Relaxed structures from a DFT study of Ge on Co's site at the prismatic ⟨a⟩ edge dislocation in Co (P63/mmc)

They can include metastable forms and reference structures, such as a clean host or a free molecule. Learned potentials proposed many of the starting structures, and made any amorphous part.

The defect in the dipole's cell (Co647Ge, net moment 1069.9 μB), relaxed in RPBE with the first 414 atoms held:
648
Lattice="34.2018 0 0 1.196 26.1624 0 0 0 8.156" pbc="T T T"
Co 23.13 1.136 0.001
Co 25.724 1.114 0.001
Co 20.522 1.218 0.001
Co 28.325 1.156 0.001
Co 30.947 1.248 0.001
Co 17.907 1.325 0.001
Co 15.282 1.448 0.001
Co 33.582 1.363 0.001
Co 2.027 1.491 0.001
Co 4.681 1.609 0.001
Co 12.645 1.569 0.001
Co 7.336 1.68 0.001
Co 10.004 1.654 0.001
Co 21.863 3.33 0.001
Co 24.433 3.286 0.001
Co 27.003 3.29 0.001
Co 29.584 3.343 0.001
Co 19.279 3.416 0.001
Co 32.184 3.433 0.001
Co 0.604 3.548 0.001
Co 16.681 3.523 0.001
Co 14.055 3.643 0.001
Co 3.256 3.677 0.001
Co 5.948 3.788 0.001
Co 8.689 3.794 0.001
Co 11.393 3.764 0.001
Co 20.625 5.539 0.001
Co 23.17 5.476 0.001
Co 25.712 5.454 0
Co 28.258 5.478 0
Co 30.814 5.542 0
Co 18.069 5.632 0.001
Co 33.387 5.639 0
Co 15.489 5.74 0.001
Co 1.791 5.756 0
Co 4.462 5.893 0
Co 12.86 5.859 0.001
Co 7.307 5.96 0.001
Co 10.089 5.976 0.001
Co 16.964 7.889 0.001
Co 34.456 7.896 0.001
Co 14.511 8.026 0.001
Co 2.693 8.055 0.001
Co 12.108 8.194 0.001
Co 5.075 8.252 0.001
Co 7.418 8.374 0.002
Co 9.756 8.363 0.001
Co 1.332 10.203 0.001
Co 15.864 10.191 0.001
Co 13.442 10.341 0.001
Co 3.75 10.373 0.001
Co 6.172 10.517 0.001
Co 11.025 10.488 0.001
Co 8.597 10.565 0.001
Co 2.466 12.515 0.001
Co 14.72 12.501 0.001
Co 4.905 12.645 0.001
Co 12.286 12.629 0.001
Co 7.365 12.718 0.001
Co 9.833 12.71 0.001
Co 3.648 14.791 0.001
Co 13.531 14.785 0.001
Co 6.114 14.875 0.001
Co 8.594 14.902 0.001
Co 11.071 14.87 0.001
Co 2.369 16.935 0.001
Co 14.794 16.94 0.001
Co 4.845 17.024 0.001
Co 12.322 17.026 0.001
Co 7.337 17.072 0.001
Co 9.833 17.072 0.001
Co 1.031 19.062 0.001
Co 16.109 19.079 0.001
Co 3.535 19.158 0.001
Co 6.054 19.223 0.001
Co 8.577 19.248 0.001
Co 11.097 19.229 0.001
Co 13.61 19.169 0.001
Co 2.163 21.256 0.001
Co 4.732 21.344 0.001
Co 14.95 21.284 0.001
Co 7.291 21.399 0.001
Co 9.845 21.406 0.001
Co 12.396 21.365 0.001
Co 18.925 23.246 0.001
Co 32.335 23.191 0.001
Co 34.966 23.315 0.001
Co 3.377 23.429 0.001
Co 16.319 23.366 0.001
Co 5.975 23.517 0.001
Co 11.141 23.542 0.001
Co 13.726 23.47 0.001
Co 8.561 23.56 0.001
Co 30.901 25.236 0.001
Co 20.338 25.301 0.001
Co 17.711 25.425 0.001
Co 33.546 25.354 0.001
Co 1.986 25.481 0.001
Co 15.089 25.548 0.001
Co 4.62 25.599 0.001
Co 12.473 25.646 0.001
Co 7.243 25.683 0.001
Co 9.857 25.705 0.001
Co 21.805 0.52 2.04
Co 24.421 0.459 2.04
Co 27.035 0.479 2.04
Co 19.189 0.621 2.04
Co 29.657 0.562 2.04
Co 16.566 0.744 2.04
Co 32.291 0.679 2.04
Co 0.731 0.806 2.04
Co 3.376 0.924 2.04
Co 13.939 0.867 2.04
Co 6.025 1.021 2.04
Co 8.662 1.047 2.04
Co 11.309 0.97 2.04
Co 23.138 2.623 2.04
Co 25.718 2.604 2.04
Co 28.304 2.644 2.04
Co 20.552 2.698 2.04
Co 30.901 2.732 2.04
Co 17.96 2.802 2.04
Co 33.513 2.845 2.04
Co 15.352 2.922 2.04
Co 1.942 2.969 2.04
Co 12.724 3.042 2.04
Co 4.597 3.087 2.04
Co 10.064 3.137 2.04
Co 7.308 3.195 2.04
Co 21.884 4.802 2.04
Co 24.435 4.759 2.039
Co 26.988 4.764 2.04
Co 29.547 4.817 2.04
Co 19.329 4.884 2.04
Co 32.116 4.905 2.04
Co 0.498 5.011 2.04
Co 16.766 4.986 2.04
Co 3.113 5.12 2.04
Co 14.178 5.092 2.04
Co 5.794 5.2 2.04
Co 8.76 5.176 2.04
Co 11.54 5.184 2.04
Co 18.172 7.089 2.04
Co 33.251 7.098 2.04
Co 1.523 7.213 2.04
Co 15.695 7.195 2.04
Co 3.937 7.349 2.04
Co 13.263 7.314 2.04
Co 10.896 7.438 2.04
Co 6.281 7.463 2.041
Co 8.582 7.479 2.041
Co 17.037 9.339 2.04
Co 34.367 9.346 2.04
Co 2.593 9.495 2.04
Co 14.605 9.47 2.04
Co 12.192 9.616 2.04
Co 5.001 9.655 2.04
Co 9.791 9.741 2.04
Co 7.399 9.761 2.041
Co 1.31 11.644 2.04
Co 15.879 11.634 2.04
Co 3.734 11.798 2.04
Co 13.454 11.774 2.04
Co 6.161 11.919 2.04
Co 11.028 11.897 2.04
Co 8.596 11.958 2.04
Co 14.705 13.942 2.04
Co 2.472 13.952 2.04
Co 4.911 14.076 2.04
Co 7.362 14.142 2.04
Co 9.819 14.136 2.04
Co 12.267 14.062 2.04
Co 3.635 16.233 2.04
Co 13.528 16.227 2.04
Co 6.105 16.314 2.04
Co 8.584 16.34 2.04
Co 11.061 16.309 2.04
Co 2.308 18.386 2.04
Co 14.834 18.39 2.04
Co 4.811 18.475 2.04
Co 7.321 18.523 2.04
Co 9.83 18.522 2.04
Co 12.336 18.475 2.04
Co 16.21 20.536 2.04
Co 35.093 20.521 2.04
Co 3.465 20.619 2.04
Co 13.654 20.628 2.04
Co 6.022 20.685 2.04
Co 8.568 20.71 2.04
Co 11.11 20.689 2.04
Co 17.597 22.646 2.04
Co 33.674 22.612 2.04
Co 2.094 22.727 2.04
Co 4.695 22.818 2.04
Co 12.416 22.836 2.04
Co 14.999 22.752 2.04
Co 7.276 22.873 2.04
Co 9.846 22.879 2.04
Co 18.995 24.721 2.04
Co 32.25 24.669 2.04
Co 16.37 24.843 2.04
Co 34.897 24.797 2.04
Co 3.33 24.912 2.04
Co 5.953 25.005 2.04
Co 8.555 25.049 2.04
Co 11.148 25.03 2.04
Co 13.756 24.95 2.04
Co 23.13 1.136 4.079
Co 25.724 1.114 4.079
Co 20.522 1.218 4.079
Co 28.325 1.156 4.079
Co 30.947 1.248 4.079
Co 17.907 1.325 4.079
Co 15.282 1.448 4.079
Co 33.582 1.363 4.079
Co 2.027 1.491 4.079
Co 4.681 1.609 4.079
Co 12.645 1.569 4.079
Co 7.336 1.68 4.079
Co 10.004 1.654 4.079
Co 21.863 3.33 4.079
Co 24.433 3.286 4.079
Co 27.003 3.29 4.079
Co 29.584 3.343 4.079
Co 19.279 3.416 4.079
Co 32.184 3.433 4.079
Co 0.604 3.548 4.078
Co 16.681 3.523 4.079
Co 14.055 3.643 4.079
Co 3.256 3.677 4.079
Co 5.948 3.788 4.079
Co 8.689 3.794 4.079
Co 11.393 3.764 4.079
Co 20.625 5.539 4.079
Co 23.17 5.476 4.079
Co 25.712 5.454 4.078
Co 28.258 5.478 4.078
Co 30.814 5.542 4.078
Co 18.069 5.632 4.079
Co 33.387 5.639 4.078
Co 15.489 5.74 4.079
Co 1.791 5.756 4.078
Co 4.462 5.893 4.078
Co 12.86 5.859 4.079
Co 7.307 5.96 4.079
Co 10.089 5.976 4.079
Co 16.964 7.889 4.079
Co 34.456 7.897 4.079
Co 14.511 8.026 4.079
Co 2.693 8.055 4.079
Co 12.108 8.194 4.079
Co 5.075 8.252 4.079
Co 7.418 8.374 4.08
Co 9.756 8.363 4.079
Co 1.332 10.203 4.079
Co 15.864 10.191 4.079
Co 13.442 10.341 4.079
Co 3.75 10.373 4.079
Co 6.172 10.517 4.079
Co 11.025 10.488 4.079
Co 8.597 10.565 4.079
Co 2.466 12.515 4.079
Co 14.72 12.501 4.079
Co 4.905 12.645 4.079
Co 12.286 12.629 4.079
Co 7.365 12.718 4.079
Co 9.833 12.71 4.079
Co 3.648 14.791 4.079
Co 13.531 14.785 4.079
Co 6.114 14.875 4.079
Co 8.594 14.902 4.079
Co 11.071 14.87 4.079
Co 2.369 16.935 4.079
Co 14.794 16.94 4.079
Co 4.845 17.024 4.079
Co 12.322 17.026 4.079
Co 7.337 17.072 4.079
Co 9.833 17.072 4.079
Co 1.031 19.062 4.079
Co 16.109 19.079 4.079
Co 3.535 19.158 4.079
Co 6.054 19.223 4.079
Co 8.577 19.248 4.079
Co 11.097 19.229 4.079
Co 13.61 19.169 4.079
Co 2.163 21.256 4.079
Co 4.732 21.344 4.079
Co 14.95 21.284 4.079
Co 7.291 21.399 4.079
Co 9.845 21.406 4.079
Co 12.396 21.365 4.079
Co 18.925 23.246 4.079
Co 32.335 23.191 4.079
Co 34.966 23.315 4.079
Co 3.377 23.429 4.079
Co 16.319 23.366 4.079
Co 5.975 23.517 4.079
Co 11.141 23.542 4.079
Co 13.726 23.47 4.079
Co 8.561 23.56 4.079
Co 30.901 25.236 4.079
Co 20.338 25.301 4.079
Co 17.711 25.425 4.079
Co 33.546 25.354 4.079
Co 1.986 25.481 4.079
Co 15.089 25.548 4.079
Co 4.62 25.599 4.079
Co 12.473 25.646 4.079
Co 7.243 25.683 4.079
Co 9.857 25.705 4.079
Co 21.805 0.52 6.118
Co 24.421 0.459 6.118
Co 27.035 0.479 6.118
Co 19.189 0.621 6.118
Co 29.657 0.562 6.118
Co 16.566 0.744 6.118
Co 32.291 0.679 6.118
Co 0.731 0.806 6.118
Co 3.376 0.924 6.118
Co 13.939 0.867 6.118
Co 6.025 1.021 6.118
Co 8.662 1.047 6.118
Co 11.309 0.97 6.118
Co 23.138 2.623 6.118
Co 25.718 2.604 6.118
Co 28.304 2.644 6.118
Co 20.552 2.698 6.118
Co 30.901 2.732 6.118
Co 17.96 2.802 6.118
Co 33.513 2.845 6.118
Co 15.352 2.922 6.118
Co 1.942 2.969 6.118
Co 12.724 3.042 6.118
Co 4.597 3.087 6.118
Co 10.064 3.137 6.118
Co 7.308 3.195 6.118
Co 21.884 4.802 6.118
Co 24.435 4.759 6.117
Co 26.988 4.764 6.118
Co 29.547 4.817 6.118
Co 19.329 4.884 6.118
Co 32.116 4.905 6.118
Co 0.498 5.011 6.118
Co 16.766 4.986 6.118
Co 3.113 5.12 6.118
Co 14.178 5.092 6.118
Co 5.794 5.2 6.118
Co 8.76 5.176 6.118
Co 11.54 5.184 6.118
Co 18.172 7.089 6.118
Co 33.251 7.098 6.118
Co 1.523 7.213 6.118
Co 15.695 7.195 6.118
Co 3.937 7.349 6.118
Co 13.263 7.314 6.118
Co 10.896 7.438 6.118
Co 6.281 7.463 6.119
Co 8.582 7.479 6.119
Co 17.037 9.339 6.118
Co 34.367 9.346 6.118
Co 2.593 9.495 6.118
Co 14.605 9.47 6.118
Co 12.192 9.616 6.118
Co 5.001 9.655 6.118
Co 9.791 9.741 6.118
Co 7.399 9.761 6.119
Co 1.31 11.644 6.118
Co 15.879 11.634 6.118
Co 3.734 11.798 6.118
Co 13.454 11.774 6.118
Co 6.161 11.919 6.118
Co 11.028 11.897 6.118
Co 8.596 11.958 6.118
Co 14.705 13.942 6.118
Co 2.472 13.952 6.118
Co 4.911 14.076 6.118
Co 7.362 14.142 6.118
Co 9.819 14.136 6.118
Co 12.267 14.062 6.118
Co 3.635 16.233 6.118
Co 13.528 16.227 6.118
Co 6.105 16.314 6.118
Co 8.584 16.34 6.118
Co 11.061 16.309 6.118
Co 2.308 18.386 6.118
Co 14.834 18.39 6.118
Co 4.811 18.475 6.118
Co 7.321 18.523 6.118
Co 9.83 18.522 6.118
Co 12.336 18.475 6.118
Co 16.21 20.536 6.118
Co 35.093 20.521 6.118
Co 3.465 20.619 6.118
Co 13.654 20.628 6.118
Co 6.022 20.685 6.118
Co 8.568 20.71 6.118
Co 11.11 20.689 6.118
Co 17.597 22.646 6.118
Co 33.674 22.612 6.118
Co 2.094 22.727 6.118
Co 4.695 22.818 6.118
Co 12.416 22.836 6.118
Co 14.999 22.752 6.118
Co 7.276 22.873 6.118
Co 9.846 22.879 6.118
Co 18.995 24.721 6.118
Co 32.25 24.669 6.118
Co 16.37 24.843 6.118
Co 34.897 24.797 6.118
Co 3.33 24.912 6.118
Co 5.953 25.005 6.118
Co 8.555 25.049 6.118
Co 11.148 25.03 6.118
Co 13.756 24.95 6.118
Co 24.45 7.64 0.001
Co 26.961 7.638 0.001
Co 21.944 7.689 0.001
Co 29.471 7.685 0
Co 19.447 7.777 0.001
Co 31.973 7.774 0.001
Co 25.698 9.817 -0.001
Co 28.179 9.845 0.001
Co 20.754 9.94 0.001
Co 23.219 9.854 0.002
Co 30.648 9.927 0.001
Co 18.301 10.056 0.001
Co 33.101 10.05 0.001
Co 24.462 12.017 0
Co 26.922 12.009 -0.001
Co 22.015 12.104 0
Co 29.373 12.083 0
Co 19.577 12.227 0.001
Co 31.812 12.206 0
Co 17.148 12.363 0.001
Co 34.24 12.359 0.001
Co 28.127 14.241 0
Co 23.251 14.269 0
Co 20.828 14.397 0
Co 30.552 14.362 0
Co 18.404 14.535 0.001
Co 32.975 14.515 0.001
Co 1.203 14.666 0.001
Co 15.973 14.668 0.001
Co 29.288 16.506 0
Co 22.088 16.556 0
Co 19.677 16.698 0.002
Co 31.693 16.663 0.002
Co 17.245 16.829 0.001
Co 34.119 16.813 0.001
Co 23.389 18.736 0.002
Co 28.009 18.706 0.001
Co 30.351 18.811 -0.001
Co 21.019 18.856 0
Co 32.762 18.947 0.001
Co 18.586 18.973 0.002
Co 22.732 20.987 0
Co 25.498 20.995 0.002
Co 28.486 20.969 0
Co 31.166 21.041 0.001
Co 20.097 21.077 0.001
Co 33.781 21.149 0.001
Co 17.512 21.182 0.001
Co 24.207 23.035 0.001
Co 26.966 22.966 0.001
Co 21.55 23.129 0.001
Co 29.681 23.076 0.001
Co 25.616 25.118 0.001
Co 28.252 25.141 0.001
Co 22.966 25.199 0.001
Co 23.182 6.935 2.04
Co 25.704 6.915 2.039
Co 28.228 6.938 2.039
Co 20.67 6.997 2.04
Co 30.746 7.003 2.039
Co 21.957 9.138 2.04
Co 24.446 9.09 2.04
Co 26.946 9.089 2.04
Co 29.44 9.134 2.04
Co 19.487 9.227 2.04
Co 31.915 9.225 2.04
Co 25.688 11.249 2.039
Co 23.212 11.299 2.04
Co 28.168 11.289 2.039
Co 20.751 11.383 2.04
Co 30.636 11.369 2.04
Co 18.31 11.501 2.04
Co 33.082 11.494 2.04
Co 24.436 13.425 2.04
Co 26.933 13.414 2.039
Co 21.994 13.54 2.04
Co 29.381 13.515 2.04
Co 31.819 13.645 2.04
Co 19.563 13.669 2.04
Co 17.135 13.806 2.04
Co 34.246 13.8 2.04
Ge 25.685 15.58 2.038
Co 23.246 15.689 2.04
Co 28.125 15.652 2.04
Co 20.847 15.829 2.04
Co 30.528 15.785 2.04
Co 18.418 15.979 2.04
Co 32.953 15.956 2.04
Co 1.182 16.109 2.04
Co 15.982 16.113 2.04
Co 24.537 17.839 2.04
Co 26.864 17.822 2.04
Co 29.211 17.908 2.039
Co 22.178 17.98 2.04
Co 19.773 18.143 2.04
Co 31.591 18.102 2.04
Co 17.318 18.279 2.04
Co 34.029 18.262 2.04
Co 24.173 20.199 2.041
Co 26.97 20.219 2.038
Co 21.411 20.311 2.04
Co 29.815 20.267 2.04
Co 18.788 20.428 2.04
Co 32.487 20.403 2.04
Co 22.877 22.408 2.04
Co 25.582 22.375 2.04
Co 28.33 22.378 2.04
Co 20.22 22.526 2.04
Co 31.021 22.483 2.04
Co 24.27 24.515 2.04
Co 26.941 24.484 2.04
Co 21.63 24.6 2.04
Co 29.597 24.554 2.04
Co 24.45 7.64 4.078
Co 26.961 7.638 4.078
Co 21.944 7.689 4.079
Co 29.471 7.685 4.079
Co 19.447 7.777 4.079
Co 31.973 7.774 4.079
Co 25.698 9.817 4.08
Co 28.179 9.845 4.077
Co 20.754 9.94 4.078
Co 23.219 9.854 4.078
Co 30.648 9.927 4.078
Co 18.301 10.056 4.079
Co 33.101 10.05 4.079
Co 24.463 12.017 4.079
Co 26.922 12.009 4.079
Co 22.015 12.105 4.079
Co 29.373 12.083 4.079
Co 19.578 12.227 4.079
Co 31.812 12.206 4.079
Co 17.148 12.363 4.079
Co 34.24 12.359 4.079
Co 25.689 14.181 4.122
Co 28.127 14.241 4.078
Co 23.251 14.269 4.078
Co 20.828 14.397 4.079
Co 30.552 14.362 4.079
Co 18.404 14.535 4.079
Co 32.975 14.515 4.079
Co 1.203 14.666 4.079
Co 15.973 14.668 4.079
Co 24.49 16.437 4.112
Co 26.89 16.413 4.113
Co 29.287 16.506 4.079
Co 22.088 16.557 4.079
Co 19.678 16.698 4.078
Co 31.693 16.663 4.077
Co 17.246 16.829 4.079
Co 34.119 16.813 4.079
Co 23.389 18.736 4.078
Co 25.707 18.702 4.103
Co 28.009 18.706 4.077
Co 30.351 18.811 4.08
Co 21.02 18.856 4.08
Co 32.762 18.946 4.078
Co 18.586 18.973 4.079
Co 22.732 20.987 4.08
Co 25.498 20.995 4.078
Co 28.485 20.969 4.08
Co 31.166 21.041 4.079
Co 20.097 21.077 4.079
Co 33.781 21.149 4.079
Co 17.512 21.182 4.079
Co 24.207 23.035 4.08
Co 26.966 22.967 4.079
Co 21.55 23.129 4.079
Co 29.681 23.076 4.079
Co 25.616 25.118 4.079
Co 28.252 25.141 4.079
Co 22.966 25.199 4.079
Co 23.183 6.935 6.118
Co 25.704 6.915 6.117
Co 28.227 6.939 6.117
Co 20.67 6.997 6.118
Co 30.746 7.003 6.118
Co 21.958 9.139 6.118
Co 24.447 9.09 6.118
Co 26.946 9.089 6.117
Co 29.439 9.135 6.117
Co 19.488 9.227 6.118
Co 31.914 9.225 6.118
Co 23.21 11.293 6.118
Co 25.688 11.257 6.117
Co 28.171 11.284 6.117
Co 20.751 11.383 6.118
Co 30.636 11.369 6.118
Co 18.309 11.501 6.118
Co 33.082 11.493 6.118
Co 24.447 13.447 6.117
Co 26.92 13.436 6.118
Co 21.997 13.54 6.118
Co 29.377 13.516 6.118
Co 31.819 13.644 6.118
Co 19.563 13.667 6.118
Co 17.135 13.806 6.118
Co 34.246 13.8 6.118
Co 25.686 15.598 6.118
Co 28.115 15.647 6.118
Co 23.254 15.683 6.117
Co 20.839 15.83 6.118
Co 30.536 15.785 6.117
Co 18.418 15.979 6.118
Co 32.953 15.955 6.118
Co 1.183 16.109 6.118
Co 15.981 16.112 6.118
Co 24.523 17.803 6.117
Co 26.874 17.791 6.118
Co 29.217 17.907 6.117
Co 22.171 17.979 6.118
Co 19.769 18.144 6.118
Co 31.595 18.103 6.118
Co 17.317 18.279 6.118
Co 34.03 18.263 6.118
Co 24.181 20.189 6.118
Co 26.966 20.208 6.117
Co 21.413 20.311 6.118
Co 29.812 20.267 6.118
Co 18.787 20.429 6.118
Co 32.487 20.404 6.118
Co 22.881 22.406 6.118
Co 25.584 22.371 6.118
Co 28.328 22.378 6.118
Co 20.22 22.526 6.118
Co 31.021 22.483 6.118
Co 24.272 24.514 6.118
Co 26.94 24.484 6.118
Co 21.631 24.6 6.118
Co 29.596 24.553 6.118
Co 25.689 14.181 8.112
Co 24.489 16.437 8.123
Co 26.89 16.413 8.122
Co 25.707 18.701 8.133
